Relaxed structures from a DFT study of these cases:
- a 2-atom Al cluster on θ-TaN(0001), with a full layer of NH in the places of the next N
- a single Al adatom on θ-TaN(0001), with a full layer of NH in the places of the next N
- a 3-atom Al cluster on θ-TaN(0001), with a full layer of NH in the places of the next N
- a 4-atom Al cluster on θ-TaN(0001), with a full layer of NH in the places of the next N
- a 5-atom Al cluster on θ-TaN(0001), with a full layer of NH in the places of the next N
- a 6-atom Al cluster on θ-TaN(0001), with a full layer of NH in the places of the next N

They can include metastable forms and reference structures, such as a clean host or a free molecule. Learned potentials proposed many of the starting structures, and made any amorphous part.

A slab (Al2H12N48Ta48), relaxed in PBEsol with the first 36 atoms held:
110
Lattice="10.1499 0 0 -5.0749 8.79 0 0 0 29.4" pbc="T T F"
Ta 0 0 2
Ta 5.075 0 2
Ta 2.537 1.465 2
Ta 7.612 1.465 2
Ta 0 2.93 2
Ta 5.075 2.93 2
Ta -2.538 4.395 2
Ta 2.537 4.395 2
Ta 0 5.86 2
Ta 5.075 5.86 2
Ta -2.538 7.325 2
Ta 2.537 7.325 2
N 3.383 0 3.44
N 8.458 0 3.44
N 0.846 1.465 3.44
N 5.921 1.465 3.44
N -1.692 2.93 3.44
N 3.383 2.93 3.44
N 0.846 4.395 3.44
N 5.921 4.395 3.44
N -1.692 5.86 3.44
N 3.383 5.86 3.44
N -4.229 7.325 3.44
N 0.846 7.325 3.44
Ta 0 0 4.88
Ta 5.075 0 4.88
Ta 2.537 1.465 4.88
Ta 7.612 1.465 4.88
Ta 0 2.93 4.88
Ta 5.075 2.93 4.88
Ta -2.538 4.395 4.88
Ta 2.537 4.395 4.88
Ta 0 5.86 4.88
Ta 5.075 5.86 4.88
Ta -2.538 7.325 4.88
Ta 2.537 7.325 4.88
N 3.384 0 6.311
N 8.456 0 6.311
N 0.845 1.466 6.311
N 5.921 1.465 6.311
N -1.692 2.931 6.313
N 3.383 2.93 6.311
N 0.845 4.395 6.311
N 5.921 4.396 6.311
N -1.691 5.859 6.311
N 3.383 5.861 6.311
N -4.229 7.325 6.308
N 0.847 7.325 6.313
Ta 5.076 -0.001 7.758
Ta 10.147 0 7.754
Ta 2.536 1.463 7.758
Ta 7.61 1.466 7.759
Ta -0.002 2.931 7.759
Ta 5.074 2.932 7.756
Ta -2.538 4.398 7.76
Ta 2.539 4.395 7.756
Ta 0.002 5.859 7.759
Ta 5.076 5.863 7.753
Ta -2.537 7.323 7.754
Ta 2.539 7.326 7.76
N 8.455 0.003 9.168
N 0.835 1.458 9.166
N 5.917 1.474 9.171
N 3.383 2.93 9.167
N 8.447 2.936 9.175
N 0.855 4.397 9.171
N 5.912 4.403 9.171
N -1.688 5.859 9.168
N 3.394 5.857 9.171
N -4.228 7.328 9.164
N 0.856 7.318 9.175
N -1.693 8.778 9.166
Ta -0.007 0.022 10.6
Ta 2.536 1.463 10.622
Ta 7.609 1.471 10.622
Ta 0 2.927 10.622
Ta 5.07 2.929 10.611
Ta 2.539 4.391 10.611
Ta 7.621 4.377 10.633
Ta 5.067 5.848 10.61
Ta 0.006 5.86 10.621
Ta -2.515 7.33 10.6
Ta 2.517 7.324 10.633
Ta -0.003 8.789 10.622
N 3.375 0.004 11.863
N 0.853 1.46 11.863
N 5.921 1.468 11.865
N 3.386 2.934 11.863
N 8.467 2.913 11.87
N 0.848 4.397 11.865
N 0.826 7.324 11.87
N 5.954 4.457 11.991
N -1.782 5.858 12.019
N 3.419 5.92 11.99
N -4.208 7.361 12.044
N 3.426 8.71 12.02
H -3.766 8.139 12.573
H 8.13 0.601 12.704
H 5.534 3.803 12.678
H 3.063 5.228 12.676
H -1.006 5.878 12.704
H 5.875 1.439 12.886
H 0.797 1.523 12.882
H 3.334 2.844 12.879
H -1.695 2.978 12.89
H 0.845 4.343 12.886
H 0.889 7.346 12.89
H -1.62 8.777 12.882
Al 6.73 5.838 13.063
Al 4.227 7.281 13.065

A slab (Al2H12N48Ta48), relaxed in PBEsol with the first 36 atoms held:
110
Lattice="10.1499 0 0 -5.0749 8.79 0 0 0 29.4" pbc="T T F"
Ta 0 0 2
Ta 5.075 0 2
Ta 2.537 1.465 2
Ta 7.612 1.465 2
Ta 0 2.93 2
Ta 5.075 2.93 2
Ta -2.538 4.395 2
Ta 2.537 4.395 2
Ta 0 5.86 2
Ta 5.075 5.86 2
Ta -2.538 7.325 2
Ta 2.537 7.325 2
N 3.383 0 3.44
N 8.458 0 3.44
N 0.846 1.465 3.44
N 5.921 1.465 3.44
N -1.692 2.93 3.44
N 3.383 2.93 3.44
N 0.846 4.395 3.44
N 5.921 4.395 3.44
N -1.692 5.86 3.44
N 3.383 5.86 3.44
N -4.229 7.325 3.44
N 0.846 7.325 3.44
Ta 0 0 4.88
Ta 5.075 0 4.88
Ta 2.537 1.465 4.88
Ta 7.612 1.465 4.88
Ta 0 2.93 4.88
Ta 5.075 2.93 4.88
Ta -2.538 4.395 4.88
Ta 2.537 4.395 4.88
Ta 0 5.86 4.88
Ta 5.075 5.86 4.88
Ta -2.538 7.325 4.88
Ta 2.537 7.325 4.88
N 3.383 0 6.309
N 8.458 0.001 6.309
N 0.845 1.465 6.309
N 5.921 1.465 6.31
N -1.691 2.929 6.308
N 3.383 2.931 6.309
N 0.846 4.395 6.31
N 5.92 4.395 6.308
N -1.691 5.861 6.308
N 3.383 5.86 6.309
N -4.229 7.325 6.31
N 0.845 7.325 6.309
Ta -0.001 0.002 7.759
Ta 5.077 0 7.758
Ta 2.537 1.465 7.757
Ta 7.615 1.464 7.758
Ta -0.001 2.928 7.758
Ta 5.076 2.931 7.758
Ta -2.538 4.395 7.753
Ta 2.536 4.393 7.758
Ta -0.001 5.859 7.758
Ta 5.073 5.861 7.757
Ta -2.538 7.327 7.757
Ta 2.537 7.325 7.757
N 3.385 0.007 9.162
N 8.459 0 9.165
N 0.844 1.465 9.165
N 5.933 1.466 9.165
N -1.691 2.928 9.158
N 3.385 2.923 9.162
N 0.838 4.384 9.165
N 5.923 4.4 9.157
N -1.698 5.86 9.157
N 3.376 5.862 9.163
N -4.235 7.335 9.166
N 0.851 7.32 9.162
Ta 5.076 0 10.618
Ta 2.536 1.465 10.605
Ta 7.59 1.464 10.625
Ta 5.078 2.929 10.618
Ta 0.009 2.951 10.627
Ta -2.539 4.398 10.592
Ta 2.536 4.393 10.618
Ta -0.001 5.857 10.617
Ta 5.076 5.861 10.617
Ta -2.539 7.325 10.618
Ta 2.538 7.325 10.606
Ta -5.064 8.769 10.624
N -1.691 5.849 11.849
N 3.377 0.001 11.852
N 5.901 1.465 11.857
N 3.378 2.929 11.852
N 0.857 4.415 11.86
N 5.93 4.39 11.85
N 3.386 5.866 11.852
N -4.22 7.309 11.856
N 0.849 7.329 11.853
N 8.484 0.046 11.994
N 0.796 1.464 11.985
N 8.472 2.896 11.984
H 8.026 3.589 12.637
H 1.531 1.475 12.712
H 3.027 8.193 12.709
H 5.906 1.464 12.88
H 3.427 2.952 12.872
H 0.859 4.421 12.883
H 5.912 4.425 12.874
H 3.386 5.815 12.872
H -1.702 5.862 12.874
H -4.217 7.305 12.877
H 0.801 7.294 12.872
H -1.656 8.765 12.871
Al -0.836 1.451 12.982
Al -1.454 3.187 14.854

A slab (Al2H12N48Ta48), relaxed in PBEsol with the first 36 atoms held:
110
Lattice="10.1499 0 0 -5.0749 8.79 0 0 0 29.4" pbc="T T F"
Ta 0 0 2
Ta 5.075 0 2
Ta 2.537 1.465 2
Ta 7.612 1.465 2
Ta 0 2.93 2
Ta 5.075 2.93 2
Ta -2.538 4.395 2
Ta 2.537 4.395 2
Ta 0 5.86 2
Ta 5.075 5.86 2
Ta -2.538 7.325 2
Ta 2.537 7.325 2
N 3.383 0 3.44
N 8.458 0 3.44
N 0.846 1.465 3.44
N 5.921 1.465 3.44
N -1.692 2.93 3.44
N 3.383 2.93 3.44
N 0.846 4.395 3.44
N 5.921 4.395 3.44
N -1.692 5.86 3.44
N 3.383 5.86 3.44
N -4.229 7.325 3.44
N 0.846 7.325 3.44
Ta 0 0 4.88
Ta 5.075 0 4.88
Ta 2.537 1.465 4.88
Ta 7.612 1.465 4.88
Ta 0 2.93 4.88
Ta 5.075 2.93 4.88
Ta -2.538 4.395 4.88
Ta 2.537 4.395 4.88
Ta 0 5.86 4.88
Ta 5.075 5.86 4.88
Ta -2.538 7.325 4.88
Ta 2.537 7.325 4.88
N 3.384 0 6.309
N 8.459 0 6.309
N 0.845 1.465 6.309
N 5.92 1.465 6.31
N -1.692 2.929 6.309
N 3.384 2.931 6.309
N 0.846 4.395 6.31
N 5.92 4.395 6.309
N -1.692 5.861 6.309
N 3.384 5.859 6.309
N -4.229 7.325 6.31
N 0.845 7.325 6.309
Ta 5.073 0.001 7.758
Ta 2.537 1.465 7.757
Ta 7.612 1.467 7.758
Ta 0.001 2.929 7.758
Ta 5.074 2.932 7.758
Ta -2.538 4.395 7.757
Ta 2.54 4.395 7.758
Ta 0.002 5.861 7.758
Ta 5.074 5.858 7.758
Ta -2.538 7.323 7.758
Ta 2.537 7.325 7.757
Ta 5.073 8.789 7.758
N 3.377 0.002 9.161
N 0.85 1.461 9.161
N 5.914 1.476 9.165
N -1.691 2.936 9.161
N 3.384 2.931 9.163
N 0.858 4.395 9.165
N 5.92 4.395 9.163
N -1.691 5.854 9.161
N 3.384 5.859 9.163
N 0.85 7.329 9.161
N 5.914 7.314 9.165
N 3.377 8.788 9.161
Ta 5.075 0.001 10.616
Ta 2.538 1.467 10.604
Ta 7.611 1.466 10.616
Ta 0.001 2.931 10.616
Ta 5.086 2.91 10.624
Ta 2.514 4.395 10.623
Ta 7.61 4.395 10.604
Ta 0.001 5.859 10.617
Ta 5.086 5.88 10.624
Ta -2.539 7.324 10.616
Ta 2.538 7.323 10.604
Ta 5.075 8.788 10.616
N 3.385 0.006 11.851
N 5.93 1.449 11.857
N 0.85 1.47 11.851
N 8.452 2.931 11.851
N 0.827 4.395 11.857
N -1.698 5.859 11.851
N -4.22 7.341 11.857
N 0.85 7.32 11.851
N 3.385 8.784 11.851
N 3.407 2.971 11.986
N 5.873 4.395 11.986
N 3.407 5.819 11.986
H 3.043 2.338 12.717
H 6.603 4.396 12.718
H 3.043 6.451 12.718
H 8.456 0.047 12.871
H 0.808 1.441 12.871
H 5.928 1.455 12.878
H -1.649 2.912 12.871
H 0.833 4.396 12.879
H -1.65 5.882 12.871
H -4.222 7.339 12.878
H 0.809 7.353 12.871
H -1.694 8.746 12.871
Al 4.229 4.395 12.975
Al 4.226 4.397 15.747

A slab (Al2H12N48Ta48, net moment 3.9 μB), relaxed in r2SCAN+rVV10 with the first 36 atoms held:
110
Lattice="10.1499 0 0 -5.0749 8.79 0 0 0 29.4" pbc="T T F"
Ta 0 0 2
Ta 5.075 0 2
Ta 2.537 1.465 2
Ta 7.612 1.465 2
Ta 0 2.93 2
Ta 5.075 2.93 2
Ta -2.538 4.395 2
Ta 2.537 4.395 2
Ta 0 5.86 2
Ta 5.075 5.86 2
Ta -2.538 7.325 2
Ta 2.537 7.325 2
N 3.383 0 3.44
N 8.458 0 3.44
N 0.846 1.465 3.44
N 5.921 1.465 3.44
N -1.692 2.93 3.44
N 3.383 2.93 3.44
N 0.846 4.395 3.44
N 5.921 4.395 3.44
N -1.692 5.86 3.44
N 3.383 5.86 3.44
N -4.229 7.325 3.44
N 0.846 7.325 3.44
Ta 0 0 4.88
Ta 5.075 0 4.88
Ta 2.537 1.465 4.88
Ta 7.612 1.465 4.88
Ta 0 2.93 4.88
Ta 5.075 2.93 4.88
Ta -2.538 4.395 4.88
Ta 2.537 4.395 4.88
Ta 0 5.86 4.88
Ta 5.075 5.86 4.88
Ta -2.538 7.325 4.88
Ta 2.537 7.325 4.88
N 3.382 0 6.317
N 8.458 0 6.317
N 0.846 1.465 6.317
N 5.921 1.465 6.316
N -1.692 2.93 6.318
N 3.383 2.93 6.317
N 0.846 4.395 6.316
N 5.921 4.395 6.317
N -1.693 5.86 6.317
N 3.383 5.86 6.317
N -4.229 7.325 6.316
N 0.846 7.325 6.316
Ta 0.001 0.001 7.768
Ta 2.535 1.464 7.769
Ta 7.612 1.466 7.769
Ta 0 2.932 7.769
Ta 5.075 2.928 7.769
Ta 2.537 4.394 7.769
Ta 7.61 4.396 7.769
Ta -0.001 5.862 7.768
Ta 5.076 5.859 7.768
Ta -2.541 7.325 7.766
Ta 2.54 7.325 7.77
Ta -0.001 8.788 7.767
N 8.47 0.003 9.184
N 0.846 1.466 9.185
N 5.914 1.458 9.185
N -1.692 2.942 9.19
N 3.383 2.918 9.188
N 0.839 4.402 9.185
N 5.921 4.394 9.185
N -1.698 5.87 9.187
N 3.395 5.857 9.185
N -4.229 7.325 9.185
N 0.846 7.325 9.185
N -1.698 8.78 9.188
Ta 5.076 0 10.635
Ta 10.132 0.015 10.633
Ta 7.613 1.462 10.643
Ta -0.001 2.936 10.639
Ta 5.075 2.924 10.639
Ta 2.538 4.398 10.643
Ta 5.057 5.846 10.633
Ta 0.001 5.86 10.635
Ta -2.52 7.325 10.631
Ta 2.537 7.325 10.648
Ta 2.553 1.492 10.652
Ta -2.522 4.369 10.652
N 5.918 1.464 11.89
N -1.68 2.91 11.893
N 3.396 2.95 11.894
N 0.843 4.397 11.89
N 3.381 5.866 11.894
N 0.832 7.324 11.891
N 3.381 8.784 11.893
N -1.772 5.87 12.046
N -1.772 8.78 12.045
N 0.879 1.399 12.06
N 5.953 4.461 12.06
N 5.904 7.326 12.201
H 4.964 7.324 12.612
H 0.463 2.065 12.717
H 5.535 3.795 12.718
H -0.986 5.917 12.704
H -0.989 8.732 12.704
H 8.415 0.078 12.903
H 5.964 1.438 12.901
H 3.349 2.918 12.905
H 8.423 2.941 12.905
H 0.889 4.423 12.901
H 3.338 5.781 12.903
H 0.939 7.325 12.898
Al 1.722 0.044 13.054
Al -3.352 5.816 13.054

A slab (Al2H12N48Ta48, net moment 0.5 μB), relaxed in RPBE with the first 36 atoms held:
110
Lattice="10.1499 0 0 -5.0749 8.79 0 0 0 29.4" pbc="T T F"
Ta 0 0 2
Ta 5.075 0 2
Ta 2.537 1.465 2
Ta 7.612 1.465 2
Ta 0 2.93 2
Ta 5.075 2.93 2
Ta -2.538 4.395 2
Ta 2.537 4.395 2
Ta 0 5.86 2
Ta 5.075 5.86 2
Ta -2.538 7.325 2
Ta 2.537 7.325 2
N 3.383 0 3.44
N 8.458 0 3.44
N 0.846 1.465 3.44
N 5.921 1.465 3.44
N -1.692 2.93 3.44
N 3.383 2.93 3.44
N 0.846 4.395 3.44
N 5.921 4.395 3.44
N -1.692 5.86 3.44
N 3.383 5.86 3.44
N -4.229 7.325 3.44
N 0.846 7.325 3.44
Ta 0 0 4.88
Ta 5.075 0 4.88
Ta 2.537 1.465 4.88
Ta 7.612 1.465 4.88
Ta 0 2.93 4.88
Ta 5.075 2.93 4.88
Ta -2.538 4.395 4.88
Ta 2.537 4.395 4.88
Ta 0 5.86 4.88
Ta 5.075 5.86 4.88
Ta -2.538 7.325 4.88
Ta 2.537 7.325 4.88
N 3.382 0 6.339
N 8.458 0.001 6.338
N 0.846 1.466 6.338
N 5.921 1.465 6.337
N -1.692 2.931 6.339
N 3.383 2.929 6.339
N 0.846 4.395 6.337
N 5.921 4.394 6.338
N -1.693 5.86 6.339
N 3.383 5.86 6.338
N -4.229 7.325 6.336
N 0.846 7.325 6.337
Ta 0.001 0.001 7.811
Ta 2.535 1.463 7.816
Ta 7.612 1.467 7.813
Ta 0 2.933 7.814
Ta 5.075 2.928 7.814
Ta 2.538 4.393 7.813
Ta 7.61 4.397 7.816
Ta -0.001 5.862 7.811
Ta 5.076 5.859 7.811
Ta -2.541 7.325 7.811
Ta 2.541 7.325 7.813
Ta -0.001 8.788 7.811
N 8.471 0.005 9.248
N 0.845 1.468 9.25
N 5.915 1.458 9.249
N 0.84 4.402 9.249
N 5.92 4.392 9.25
N 3.396 5.855 9.248
N 0.846 7.325 9.247
N 5.919 7.325 9.247
N -1.692 2.944 9.256
N 3.383 2.916 9.256
N -1.697 5.872 9.253
N -1.697 8.778 9.253
Ta 10.138 0.016 10.718
Ta 2.549 1.481 10.75
Ta 7.615 1.464 10.729
Ta -0.004 2.935 10.728
Ta 5.071 2.925 10.728
Ta -2.526 4.379 10.75
Ta 2.54 4.396 10.729
Ta 5.063 5.844 10.718
Ta 0.002 5.862 10.717
Ta -2.523 7.325 10.73
Ta 2.539 7.325 10.73
Ta 0.002 8.788 10.717
N 5.918 1.464 11.997
N -1.68 2.912 12.004
N 3.395 2.948 12.004
N 0.843 4.396 11.997
N 3.378 5.867 11.995
N 0.838 7.325 11.993
N 3.378 8.783 11.995
N -1.763 5.865 12.144
N -1.763 8.785 12.144
N 0.89 1.386 12.17
N 5.965 4.474 12.17
N 5.876 7.325 12.224
H 4.99 7.326 12.747
H -0.993 5.905 12.825
H -0.992 8.745 12.825
H 0.491 2.044 12.851
H 5.566 3.816 12.851
H 8.423 0.068 13.011
H 5.962 1.439 13.014
H 3.349 2.914 13.021
H 8.424 2.946 13.021
H 0.887 4.421 13.014
H 3.348 5.792 13.011
H 0.934 7.325 13.007
Al -3.34 5.867 13.263
Al -3.339 8.783 13.263

A slab (Al2H12N48Ta48, net moment 3.3 μB), relaxed in r2SCAN+rVV10 with the first 36 atoms held:
110
Lattice="10.1499 0 0 -5.0749 8.79 0 0 0 29.4" pbc="T T F"
Ta 0 0 2
Ta 5.075 0 2
Ta 2.537 1.465 2
Ta 7.612 1.465 2
Ta 0 2.93 2
Ta 5.075 2.93 2
Ta -2.538 4.395 2
Ta 2.537 4.395 2
Ta 0 5.86 2
Ta 5.075 5.86 2
Ta -2.538 7.325 2
Ta 2.537 7.325 2
N 3.383 0 3.44
N 8.458 0 3.44
N 0.846 1.465 3.44
N 5.921 1.465 3.44
N -1.692 2.93 3.44
N 3.383 2.93 3.44
N 0.846 4.395 3.44
N 5.921 4.395 3.44
N -1.692 5.86 3.44
N 3.383 5.86 3.44
N -4.229 7.325 3.44
N 0.846 7.325 3.44
Ta 0 0 4.88
Ta 5.075 0 4.88
Ta 2.537 1.465 4.88
Ta 7.612 1.465 4.88
Ta 0 2.93 4.88
Ta 5.075 2.93 4.88
Ta -2.538 4.395 4.88
Ta 2.537 4.395 4.88
Ta 0 5.86 4.88
Ta 5.075 5.86 4.88
Ta -2.538 7.325 4.88
Ta 2.537 7.325 4.88
N 3.383 0 6.314
N 8.458 0.001 6.314
N 0.845 1.465 6.314
N 5.921 1.465 6.316
N -1.692 2.929 6.314
N 3.383 2.93 6.314
N 0.846 4.395 6.316
N 5.92 4.395 6.314
N -1.692 5.86 6.314
N 3.383 5.86 6.314
N -4.229 7.325 6.316
N 0.845 7.325 6.314
Ta -0.001 0.002 7.769
Ta 2.538 1.465 7.768
Ta 7.614 1.465 7.77
Ta -0.001 2.929 7.77
Ta 5.076 2.93 7.769
Ta -2.538 4.395 7.769
Ta 2.537 4.393 7.769
Ta -0.001 5.859 7.769
Ta 5.073 5.861 7.769
Ta -2.538 7.327 7.769
Ta 2.537 7.325 7.768
Ta 0.001 8.789 7.77
N 3.384 0.006 9.179
N 8.459 0.002 9.179
N 0.843 1.465 9.18
N 5.933 1.465 9.183
N -1.691 2.929 9.18
N 3.385 2.923 9.179
N 0.84 4.385 9.182
N 5.926 4.399 9.179
N -1.698 5.857 9.179
N 3.376 5.862 9.179
N -4.236 7.336 9.182
N 0.851 7.32 9.179
Ta 5.077 0.001 10.642
Ta 2.534 1.465 10.629
Ta 7.587 1.465 10.647
Ta 5.077 2.928 10.642
Ta 0.013 2.952 10.647
Ta -2.536 4.392 10.631
Ta 2.535 4.394 10.641
Ta 0.001 5.857 10.641
Ta 5.075 5.862 10.64
Ta -2.54 7.326 10.64
Ta 2.539 7.328 10.629
Ta -5.063 8.768 10.645
N 3.377 0 11.878
N 5.902 1.464 11.886
N 3.378 2.93 11.879
N 0.856 4.41 11.884
N 5.924 4.391 11.879
N -1.689 5.856 11.879
N 3.386 5.865 11.878
N -4.22 7.309 11.883
N 0.849 7.33 11.879
N 8.486 0.045 12.028
N 0.79 1.463 12.03
N -1.663 2.882 12.033
H 1.522 1.455 12.743
H 3.053 8.201 12.745
H -2.027 3.513 12.75
H 5.909 1.462 12.898
H 3.423 2.951 12.89
H 0.852 4.403 12.897
H 5.876 4.428 12.889
H 3.38 5.814 12.89
H -1.695 5.915 12.889
H 0.811 7.3 12.89
H 5.928 7.307 12.895
H -1.647 8.768 12.889
Al 9.304 1.462 12.992
Al 9.364 1.279 15.71

A slab (Al2H12N48Ta48), relaxed in RPBE with the first 36 atoms held:
110
Lattice="10.1499 0 0 -5.0749 8.79 0 0 0 29.4" pbc="T T F"
Ta 0 0 2
Ta 5.075 0 2
Ta 2.537 1.465 2
Ta 7.612 1.465 2
Ta 0 2.93 2
Ta 5.075 2.93 2
Ta -2.538 4.395 2
Ta 2.537 4.395 2
Ta 0 5.86 2
Ta 5.075 5.86 2
Ta -2.538 7.325 2
Ta 2.537 7.325 2
N 3.383 0 3.44
N 8.458 0 3.44
N 0.846 1.465 3.44
N 5.921 1.465 3.44
N -1.692 2.93 3.44
N 3.383 2.93 3.44
N 0.846 4.395 3.44
N 5.921 4.395 3.44
N -1.692 5.86 3.44
N 3.383 5.86 3.44
N -4.229 7.325 3.44
N 0.846 7.325 3.44
Ta 0 0 4.88
Ta 5.075 0 4.88
Ta 2.537 1.465 4.88
Ta 7.612 1.465 4.88
Ta 0 2.93 4.88
Ta 5.075 2.93 4.88
Ta -2.538 4.395 4.88
Ta 2.537 4.395 4.88
Ta 0 5.86 4.88
Ta 5.075 5.86 4.88
Ta -2.538 7.325 4.88
Ta 2.537 7.325 4.88
N 3.383 0 6.336
N 8.458 0.001 6.337
N 0.845 1.465 6.337
N 5.921 1.465 6.338
N -1.691 2.929 6.337
N 3.383 2.93 6.336
N 0.845 4.395 6.338
N 5.92 4.395 6.336
N -1.692 5.86 6.336
N 3.383 5.86 6.336
N -4.23 7.325 6.338
N 0.845 7.325 6.336
Ta -0.001 0.002 7.816
Ta 5.077 -0.001 7.813
Ta 2.537 1.465 7.813
Ta 7.614 1.465 7.816
Ta -0.001 2.928 7.816
Ta 5.077 2.93 7.814
Ta -2.538 4.395 7.813
Ta 2.537 4.393 7.813
Ta -0.002 5.859 7.814
Ta 5.073 5.861 7.813
Ta -2.538 7.327 7.813
Ta 2.537 7.325 7.813
N 3.385 0.007 9.243
N 8.459 0.002 9.246
N 0.843 1.465 9.246
N 5.934 1.465 9.249
N -1.691 2.929 9.247
N 3.385 2.923 9.244
N 0.838 4.383 9.249
N 5.925 4.399 9.244
N -1.698 5.858 9.243
N 3.377 5.862 9.243
N -4.237 7.338 9.249
N 0.851 7.32 9.244
Ta 5.076 0 10.728
Ta 2.535 1.465 10.715
Ta 7.591 1.465 10.742
Ta 0.01 2.949 10.742
Ta 5.077 2.929 10.729
Ta -2.537 4.393 10.716
Ta 2.536 4.394 10.728
Ta 0 5.858 10.729
Ta 5.074 5.862 10.727
Ta -2.539 7.326 10.727
Ta 2.538 7.327 10.715
Ta -5.065 8.772 10.74
N 3.378 0.001 11.988
N 5.9 1.464 11.996
N 3.378 2.929 11.989
N 0.857 4.412 11.996
N 5.924 4.392 11.988
N -1.691 5.856 11.988
N 3.385 5.865 11.988
N -4.22 7.308 11.993
N 0.849 7.329 11.989
N 8.483 0.042 12.146
N 0.796 1.464 12.145
N -1.667 2.887 12.148
H 1.534 1.456 12.858
H -2.036 3.526 12.861
H 3.046 8.19 12.86
H 5.906 1.461 13.014
H 3.425 2.948 13.006
H 0.856 4.407 13.014
H 5.876 4.43 13.004
H 3.378 5.812 13.005
H -1.7 5.917 13.004
H -4.222 7.313 13.012
H 0.81 7.298 13.005
H -1.647 8.77 13.005
Al -0.845 1.463 13.159
Al 9.294 1.451 15.962

A slab (Al3H12N48Ta48), relaxed in PBEsol with the first 36 atoms held:
111
Lattice="10.1499 0 0 -5.0749 8.79 0 0 0 29.4" pbc="T T F"
Ta 0 0 2
Ta 5.075 0 2
Ta 2.537 1.465 2
Ta 7.612 1.465 2
Ta 0 2.93 2
Ta 5.075 2.93 2
Ta -2.538 4.395 2
Ta 2.537 4.395 2
Ta 0 5.86 2
Ta 5.075 5.86 2
Ta -2.538 7.325 2
Ta 2.537 7.325 2
N 3.383 0 3.44
N 8.458 0 3.44
N 0.846 1.465 3.44
N 5.921 1.465 3.44
N -1.692 2.93 3.44
N 3.383 2.93 3.44
N 0.846 4.395 3.44
N 5.921 4.395 3.44
N -1.692 5.86 3.44
N 3.383 5.86 3.44
N -4.229 7.325 3.44
N 0.846 7.325 3.44
Ta 0 0 4.88
Ta 5.075 0 4.88
Ta 2.537 1.465 4.88
Ta 7.612 1.465 4.88
Ta 0 2.93 4.88
Ta 5.075 2.93 4.88
Ta -2.538 4.395 4.88
Ta 2.537 4.395 4.88
Ta 0 5.86 4.88
Ta 5.075 5.86 4.88
Ta -2.538 7.325 4.88
Ta 2.537 7.325 4.88
N 8.458 0.002 6.313
N 0.845 1.464 6.312
N 5.921 1.465 6.312
N 3.384 2.93 6.312
N 8.456 2.93 6.313
N 0.845 4.396 6.312
N 5.921 4.396 6.312
N -1.693 5.86 6.314
N 3.384 5.861 6.313
N -4.229 7.325 6.315
N 0.846 7.324 6.31
N -1.692 8.788 6.312
Ta 0 8.785 7.75
Ta 0 0.002 7.759
Ta 2.539 1.463 7.754
Ta 7.61 1.465 7.755
Ta -0.002 2.93 7.754
Ta 5.075 2.93 7.754
Ta 2.538 4.397 7.758
Ta 7.609 4.394 7.758
Ta -0.002 5.858 7.755
Ta 5.076 5.86 7.759
Ta -2.537 7.323 7.76
Ta 2.538 7.327 7.755
N 8.457 0.011 9.178
N 0.851 1.468 9.173
N 5.912 1.458 9.173
N 3.389 2.929 9.171
N 8.45 2.926 9.177
N 0.839 4.394 9.174
N 5.923 4.393 9.177
N -1.698 5.85 9.18
N 3.388 5.873 9.176
N -4.229 7.331 9.185
N 0.848 7.317 9.169
N -1.684 8.787 9.171
Ta 10.147 0.002 10.628
Ta 2.535 1.469 10.607
Ta 7.625 1.473 10.626
Ta 0.006 2.929 10.607
Ta 5.061 2.942 10.607
Ta -2.522 4.42 10.628
Ta 2.539 4.392 10.625
Ta 0 5.838 10.616
Ta 5.074 5.861 10.623
Ta -2.563 7.326 10.641
Ta 2.558 7.319 10.608
Ta -0.004 8.789 10.591
N 0.843 1.463 11.873
N 3.388 2.909 11.875
N 0.848 4.391 11.872
N 3.381 5.853 11.875
N 5.899 7.326 11.884
N 8.331 0.006 12.038
N 5.871 1.426 12.041
N 8.403 2.936 11.982
N 5.971 4.298 12.024
N -1.648 5.935 12.018
N 0.879 7.318 12.048
N -1.643 8.736 11.984
H 5.026 1.641 12.607
H 1.314 6.564 12.609
H 9.124 0.028 12.703
H 3.042 0.608 12.68
H -0.981 2.867 12.676
H 5.544 4.936 12.716
H -1.981 5.343 12.798
H 0.902 1.496 12.892
H 3.335 3.044 12.888
H 0.84 4.356 12.894
H 3.414 5.897 12.896
H -4.187 7.346 12.904
Al 6.862 2.927 13.133
Al -0.833 7.383 13.098
Al 6.732 0.076 13.17
